Relaxed structures: Fm-3m MgO(100) on Fm-3m CsF(100)

10 cells of MgO(100) on 5 of CsF(100), with [021] along [01-3]; the film is strained by +0.5% and +0.5% in the plane and −0.1% along its normal. The learned potential PET-MAD placed the film on the substrate, for up to three pairs of terminations. DFT then relaxed up to 6 Å on each side of the interface, with the rest of the substrate held and the rest of the film rigid, and the same atoms of each slab alone.

The interface (35 Cs, 35 F, 90 Mg and 90 O atoms), relaxed in r2SCAN+rVV10:
250
Lattice="4.2077 8.4155 0 -8.4155 4.2077 0 0 0 51.2" pbc="T T F"
Cs -0.002 0.002 6.724
Cs -4.21 4.209 6.724
Cs -0.002 4.209 6.724
Cs -4.21 8.417 6.724
Cs -0.002 8.417 6.724
F -2.109 2.104 6.835
F -6.317 6.312 6.835
F -2.109 6.312 6.835
F 2.099 6.312 6.835
F -2.109 10.52 6.835
F -0.001 0.008 9.668
Cs -2.097 2.112 9.738
F -4.209 4.216 9.668
F -0.001 4.216 9.668
Cs -6.305 6.32 9.738
Cs -2.097 6.32 9.738
Cs 2.111 6.32 9.738
F -4.209 8.424 9.668
F -0.001 8.424 9.668
Cs -2.097 10.527 9.738
Cs 0 0 12.727
F -2.104 2.104 12.727
Cs -4.208 4.208 12.727
Cs 0 4.208 12.727
F -6.312 6.312 12.727
F -2.104 6.312 12.727
F 2.104 6.312 12.727
Cs -4.208 8.415 12.727
Cs 0 8.415 12.727
F -2.104 10.519 12.727
F 0 0 15.702
Cs -2.104 2.104 15.702
F -4.208 4.208 15.702
F 0 4.208 15.702
Cs -6.312 6.312 15.702
Cs -2.104 6.312 15.702
Cs 2.104 6.312 15.702
F -4.208 8.415 15.702
F 0 8.415 15.702
Cs -2.104 10.519 15.702
Cs 0 0 18.677
F -2.104 2.104 18.677
Cs -4.208 4.208 18.677
Cs 0 4.208 18.677
F -6.312 6.312 18.677
F -2.104 6.312 18.677
F 2.104 6.312 18.677
Cs -4.208 8.415 18.677
Cs 0 8.415 18.677
F -2.104 10.519 18.677
Cs -2.177 2.104 21.602
F -4.25 4.284 21.65
Cs -2.172 6.332 21.65
Cs 2.059 6.338 21.613
Cs -6.396 6.361 21.642
F -4.218 8.417 21.6
F -0.043 0.022 21.669
F -0.102 4.268 21.676
F -0.106 8.393 21.656
Cs -2.141 10.567 21.652
F -2.247 2.176 24.413
F -6.408 6.405 24.531
F 1.918 6.354 24.47
Cs -4.384 8.54 24.545
Cs -4.363 4.243 24.621
Cs -0.109 4.219 24.641
Cs -0.1 8.482 24.623
Cs 4.098 8.462 24.618
F -2.221 10.527 24.554
F -2.496 6.494 25.466
Mg -2.679 6.581 27.451
O 1.484 4.489 27.75
O -4.414 5.308 27.724
O -0.991 7.887 27.739
O -3.994 8.305 27.696
O -1.866 1.961 27.831
Mg -6.092 4.07 27.842
O -1.42 4.876 27.762
O -7.367 5.744 27.792
Mg 0.239 6.184 27.832
Mg -5.672 6.999 27.771
O 1.916 7.458 27.797
Mg -2.291 9.563 27.77
Mg -5.259 9.981 27.817
O -0.596 10.814 27.765
O -3.573 11.247 27.768
Mg -0.192 3.21 27.885
Mg -3.113 3.643 27.852
Mg 3.582 8.71 27.902
Mg 0.669 9.141 27.879
Mg -3.961 8.258 29.833
Mg -1.875 1.977 29.928
O -0.185 3.233 29.917
O -3.137 3.658 29.9
O -6.08 4.073 29.895
Mg 1.5 4.491 29.89
Mg -1.466 4.944 29.873
Mg -4.374 5.359 29.853
Mg -7.332 5.755 29.908
O 0.232 6.179 29.89
O -2.714 6.601 29.874
O -5.658 7.019 29.868
Mg 1.905 7.437 29.913
Mg -1.061 7.852 29.857
O 3.596 8.699 29.928
O 0.646 9.127 29.915
O -2.299 9.547 29.867
O -5.242 9.96 29.885
Mg -0.617 10.809 29.896
Mg -3.559 11.215 29.896
O -1.876 1.973 31.995
Mg -0.19 3.24 31.992
Mg -3.139 3.664 31.988
Mg -6.077 4.077 31.986
O 1.495 4.495 31.983
O -1.454 4.92 31.984
O -4.399 5.34 31.979
O -7.34 5.759 31.989
Mg 0.224 6.18 31.986
Mg -2.718 6.603 31.976
Mg -5.652 7.021 31.981
O 1.911 7.437 31.99
O -1.037 7.863 31.98
O -3.978 8.283 31.974
Mg 3.597 8.701 31.998
Mg 0.641 9.122 31.991
Mg -2.299 9.538 31.98
Mg -5.237 9.957 31.983
O -0.616 10.808 31.985
O -3.556 11.224 31.985
Mg -1.874 1.971 34.08
O -0.191 3.234 34.08
O -3.137 3.654 34.08
O -6.082 4.075 34.08
Mg 1.492 4.496 34.08
Mg -1.454 4.917 34.08
Mg -4.399 5.338 34.08
Mg -7.345 5.758 34.08
O 0.229 6.179 34.08
O -2.716 6.6 34.08
O -5.661 7.021 34.08
Mg 1.913 7.441 34.08
Mg -1.033 7.862 34.08
Mg -3.978 8.283 34.08
O 3.596 8.704 34.08
O 0.65 9.124 34.08
O -2.295 9.545 34.08
O -5.241 9.966 34.08
Mg -0.612 10.808 34.08
Mg -3.558 11.228 34.08
O -1.874 1.971 36.171
Mg -0.191 3.234 36.171
Mg -3.137 3.654 36.171
Mg -6.082 4.075 36.171
O 1.492 4.496 36.171
O -1.454 4.917 36.171
O -4.399 5.338 36.171
O -7.345 5.758 36.171
Mg 0.229 6.179 36.171
Mg -2.716 6.6 36.171
Mg -5.661 7.021 36.171
O 1.913 7.441 36.171
O -1.033 7.862 36.171
O -3.978 8.283 36.171
Mg 3.596 8.704 36.171
Mg 0.65 9.124 36.171
Mg -2.295 9.545 36.171
Mg -5.241 9.966 36.171
O -0.612 10.808 36.171
O -3.558 11.228 36.171
Mg -1.874 1.971 38.262
O -0.191 3.234 38.262
O -3.137 3.654 38.262
O -6.082 4.075 38.262
Mg 1.492 4.496 38.262
Mg -1.454 4.917 38.262
Mg -4.399 5.338 38.262
Mg -7.345 5.758 38.262
O 0.229 6.179 38.262
O -2.716 6.6 38.262
O -5.661 7.021 38.262
Mg 1.913 7.441 38.262
Mg -1.033 7.862 38.262
Mg -3.978 8.283 38.262
O 3.596 8.704 38.262
O 0.65 9.124 38.262
O -2.295 9.545 38.262
O -5.241 9.966 38.262
Mg -0.612 10.808 38.262
Mg -3.558 11.228 38.262
O -1.877 1.971 40.338
O 1.49 4.495 40.338
O -1.456 4.916 40.338
O -4.401 5.337 40.338
O -7.347 5.758 40.338
O 1.911 7.441 40.338
O -1.035 7.862 40.338
O -3.98 8.283 40.338
O -0.614 10.807 40.338
O -3.56 11.228 40.338
Mg -0.194 3.233 40.356
Mg -3.139 3.654 40.356
Mg -6.084 4.075 40.356
Mg 0.227 6.179 40.356
Mg -2.718 6.6 40.356
Mg -5.664 7.02 40.356
Mg 3.594 8.704 40.356
Mg 0.648 9.124 40.356
Mg -2.297 9.545 40.356
Mg -5.243 9.966 40.356
Mg -1.877 1.971 42.445
O -0.194 3.233 42.426
O -3.14 3.654 42.426
O -6.085 4.075 42.426
Mg 1.489 4.496 42.445
Mg -1.456 4.917 42.445
Mg -4.401 5.338 42.445
Mg -7.347 5.758 42.445
O 0.226 6.179 42.426
O -2.719 6.599 42.426
O -5.665 7.02 42.426
Mg 1.91 7.442 42.445
Mg -1.035 7.862 42.445
Mg -3.981 8.283 42.445
O 3.592 8.703 42.426
O 0.647 9.124 42.426
O -2.298 9.545 42.426
O -5.244 9.966 42.426
Mg -0.614 10.808 42.445
Mg -3.56 11.229 42.445
O -1.877 1.971 44.544
Mg -0.194 3.234 44.527
Mg -3.139 3.655 44.527
Mg -6.085 4.075 44.527
O 1.489 4.496 44.544
O -1.456 4.917 44.544
O -4.401 5.338 44.544
O -7.347 5.758 44.544
Mg 0.227 6.179 44.527
Mg -2.719 6.6 44.527
Mg -5.664 7.021 44.527
O 1.91 7.441 44.544
O -1.035 7.862 44.544
O -3.981 8.283 44.544
Mg 3.593 8.704 44.527
Mg 0.648 9.125 44.527
Mg -2.298 9.545 44.527
Mg -5.243 9.966 44.527
O -0.614 10.807 44.544
O -3.56 11.228 44.544

The strained slab of Fm-3m MgO(100) alone (90 Mg and 90 O atoms), relaxed in r2SCAN+rVV10:
180
Lattice="4.2077 8.4155 0 -8.4155 4.2077 0 0 0 30.24" pbc="T T F"
O -2.074 2.054 6.722
O 1.292 4.578 6.722
O -1.653 4.999 6.722
O -4.598 5.42 6.722
O -7.544 5.841 6.722
O 1.713 7.524 6.722
O -1.232 7.944 6.722
O -4.178 8.365 6.722
O -0.811 10.89 6.722
O -3.757 11.311 6.722
Mg -0.391 3.316 6.763
Mg -3.336 3.737 6.763
Mg -6.282 4.157 6.763
Mg 0.03 6.261 6.763
Mg -2.915 6.682 6.763
Mg -5.861 7.103 6.763
Mg 3.396 8.786 6.763
Mg 0.451 9.207 6.763
Mg -2.495 9.628 6.763
Mg -5.44 10.048 6.763
Mg -2.074 2.054 8.836
O -0.391 3.316 8.844
O -3.336 3.737 8.844
O -6.281 4.157 8.844
Mg 1.292 4.578 8.836
Mg -1.653 4.999 8.836
Mg -4.598 5.42 8.836
Mg -7.544 5.841 8.836
O 0.03 6.261 8.844
O -2.915 6.682 8.844
O -5.861 7.103 8.844
Mg 1.713 7.524 8.836
Mg -1.232 7.944 8.836
Mg -4.178 8.365 8.836
O 3.396 8.786 8.844
O 0.451 9.207 8.844
O -2.494 9.627 8.844
O -5.44 10.048 8.844
Mg -0.811 10.89 8.836
Mg -3.757 11.311 8.836
O -2.074 2.054 10.935
Mg -0.391 3.316 10.935
Mg -3.336 3.737 10.935
Mg -6.281 4.157 10.935
O 1.293 4.578 10.935
O -1.653 4.999 10.935
O -4.598 5.42 10.935
O -7.544 5.841 10.935
Mg 0.03 6.261 10.935
Mg -2.915 6.682 10.935
Mg -5.861 7.103 10.935
O 1.713 7.524 10.935
O -1.232 7.944 10.935
O -4.177 8.365 10.935
Mg 3.397 8.786 10.935
Mg 0.451 9.207 10.935
Mg -2.494 9.627 10.935
Mg -5.44 10.048 10.935
O -0.811 10.89 10.935
O -3.757 11.311 10.935
Mg -2.073 2.054 13.029
O -0.39 3.316 13.029
O -3.336 3.737 13.029
O -6.281 4.157 13.029
Mg 1.293 4.578 13.029
Mg -1.653 4.999 13.029
Mg -4.598 5.42 13.029
Mg -7.543 5.841 13.029
O 0.031 6.261 13.029
O -2.915 6.682 13.029
O -5.86 7.103 13.029
Mg 1.714 7.524 13.029
Mg -1.232 7.944 13.029
Mg -4.177 8.365 13.029
O 3.397 8.786 13.029
O 0.451 9.207 13.029
O -2.494 9.628 13.029
O -5.44 10.048 13.029
Mg -0.811 10.89 13.029
Mg -3.756 11.311 13.029
O -2.073 2.054 15.12
Mg -0.39 3.316 15.12
Mg -3.336 3.737 15.12
Mg -6.281 4.157 15.12
O 1.293 4.578 15.12
O -1.653 4.999 15.12
O -4.598 5.42 15.12
O -7.543 5.841 15.12
Mg 0.031 6.261 15.12
Mg -2.915 6.682 15.12
Mg -5.86 7.103 15.12
O 1.714 7.524 15.12
O -1.232 7.944 15.12
O -4.177 8.365 15.12
Mg 3.397 8.786 15.12
Mg 0.451 9.207 15.12
Mg -2.494 9.628 15.12
Mg -5.44 10.048 15.12
O -0.811 10.89 15.12
O -3.756 11.311 15.12
Mg -2.073 2.054 17.211
O -0.39 3.316 17.211
O -3.336 3.737 17.211
O -6.281 4.157 17.211
Mg 1.293 4.578 17.211
Mg -1.653 4.999 17.211
Mg -4.598 5.42 17.211
Mg -7.543 5.841 17.211
O 0.031 6.261 17.211
O -2.915 6.682 17.211
O -5.86 7.103 17.211
Mg 1.714 7.524 17.211
Mg -1.232 7.944 17.211
Mg -4.177 8.365 17.211
O 3.397 8.786 17.211
O 0.451 9.207 17.211
O -2.494 9.628 17.211
O -5.44 10.048 17.211
Mg -0.811 10.89 17.211
Mg -3.756 11.311 17.211
O -2.075 2.053 19.288
Mg -0.392 3.316 19.305
Mg -3.338 3.736 19.305
Mg -6.283 4.157 19.305
O 1.291 4.578 19.288
O -1.655 4.999 19.288
O -4.6 5.419 19.288
O -7.545 5.84 19.288
Mg 0.028 6.261 19.305
Mg -2.917 6.682 19.305
Mg -5.863 7.103 19.305
O 1.712 7.523 19.288
O -1.234 7.944 19.288
O -4.179 8.365 19.288
Mg 3.395 8.786 19.305
Mg 0.449 9.207 19.305
Mg -2.496 9.627 19.305
Mg -5.442 10.048 19.305
O -0.813 10.889 19.288
O -3.759 11.31 19.288
Mg -2.076 2.054 21.394
O -0.393 3.316 21.375
O -3.339 3.736 21.375
O -6.284 4.157 21.375
Mg 1.29 4.578 21.394
Mg -1.655 4.999 21.394
Mg -4.6 5.42 21.394
Mg -7.546 5.841 21.394
O 0.027 6.261 21.375
O -2.918 6.682 21.375
O -5.863 7.103 21.375
Mg 1.711 7.524 21.394
Mg -1.234 7.945 21.394
Mg -4.18 8.366 21.394
O 3.394 8.786 21.375
O 0.448 9.206 21.375
O -2.497 9.627 21.375
O -5.443 10.048 21.375
Mg -0.813 10.89 21.394
Mg -3.759 11.311 21.394
O -2.076 2.054 23.494
Mg -0.393 3.316 23.476
Mg -3.338 3.737 23.476
Mg -6.284 4.158 23.476
O 1.29 4.578 23.494
O -1.655 4.999 23.494
O -4.6 5.42 23.494
O -7.546 5.84 23.494
Mg 0.028 6.261 23.476
Mg -2.918 6.682 23.476
Mg -5.863 7.103 23.476
O 1.711 7.524 23.494
O -1.234 7.944 23.494
O -4.179 8.365 23.494
Mg 3.394 8.786 23.476
Mg 0.449 9.207 23.476
Mg -2.497 9.628 23.476
Mg -5.442 10.048 23.476
O -0.813 10.89 23.494
O -3.759 11.311 23.494
